Relaxed structures from a DFT study of the reaction MoO2Cl2 → MoO2Cl* + Cl* (dissociative adsorption) on bare Si(100), with buckled dimers (p(2×2))

They can include metastable forms and reference structures, such as a clean host or a free molecule. Learned potentials proposed many of the starting structures, and made any amorphous part.

A slab (Cl2H16MoO2Si56), relaxed in r2SCAN+rVV10 with the first 32 atoms held:
77
Lattice="10.8715 0 0 0 10.8715 0 0 0 27.5" pbc="T T F"
H 0.814 0.798 6.007
H 6.227 0.815 6
H 1.92 1.904 6.007
H 7.338 1.927 6
H 3.515 3.532 6.007
H 8.969 3.509 6
H 4.622 4.638 6.007
H 10.08 4.62 6
H 6.25 6.233 6.007
H 0.791 6.251 6
H 7.356 7.339 6.007
H 1.903 7.362 6
H 3.533 8.945 6
H 8.951 8.968 6.007
H 4.644 10.056 6
H 10.057 10.074 6.007
Si 0 0 6.928
Si 5.436 0 6.928
Si 2.718 2.718 6.928
Si 8.154 2.718 6.928
Si 0 5.436 6.928
Si 5.436 5.436 6.928
Si 2.718 8.154 6.928
Si 8.154 8.154 6.928
Si 4.077 1.359 8.287
Si 9.513 1.359 8.287
Si 1.359 4.077 8.287
Si 6.795 4.077 8.287
Si 4.077 6.795 8.287
Si 9.513 6.795 8.287
Si 1.359 9.513 8.287
Si 6.795 9.513 8.287
Si 8.14 0.017 9.645
Si 5.475 2.693 9.65
Si 10.83 2.749 9.646
Si 2.712 5.449 9.642
Si 8.175 5.405 9.639
Si 0.046 8.114 9.641
Si 5.399 8.194 9.635
Si 2.709 10.868 9.65
Si 1.316 1.37 10.941
Si 4.099 4.083 10.928
Si 6.78 6.794 10.881
Si 9.543 9.506 10.9
Si 6.817 1.361 11.094
Si 9.495 4.07 11.102
Si 1.381 6.771 11.09
Si 4.055 9.532 11.071
Si 2.72 2.725 12.233
Si 8.19 8.112 12.163
Si 10.814 0.015 12.291
Si 5.461 5.45 12.255
Si 5.412 0.017 12.458
Si 8.157 2.711 12.542
Si 0.027 5.403 12.485
Si 2.731 8.153 12.485
Si 6.88 9.416 13.576
Si 4.073 1.512 13.748
Si 9.463 6.846 13.688
Si 1.278 9.544 13.742
Si 1.362 3.912 13.78
Si 6.665 4.116 13.762
Si 4.186 6.782 13.779
Si 9.607 1.324 13.851
Si 2.018 0.734 14.52
Si 3.431 4.696 14.513
Si 7.686 5.907 14.907
Si 10.318 8.668 14.885
Si 8.585 10.33 14.919
Si 6.041 7.667 14.962
Si 0.432 2.278 15.238
Si 5.018 3.149 15.186
O 7.892 10.359 16.444
Cl 4.305 10.252 16.663
Cl 8.268 5.413 16.835
Mo 6.368 9.276 16.841
O 6.466 8.293 18.18
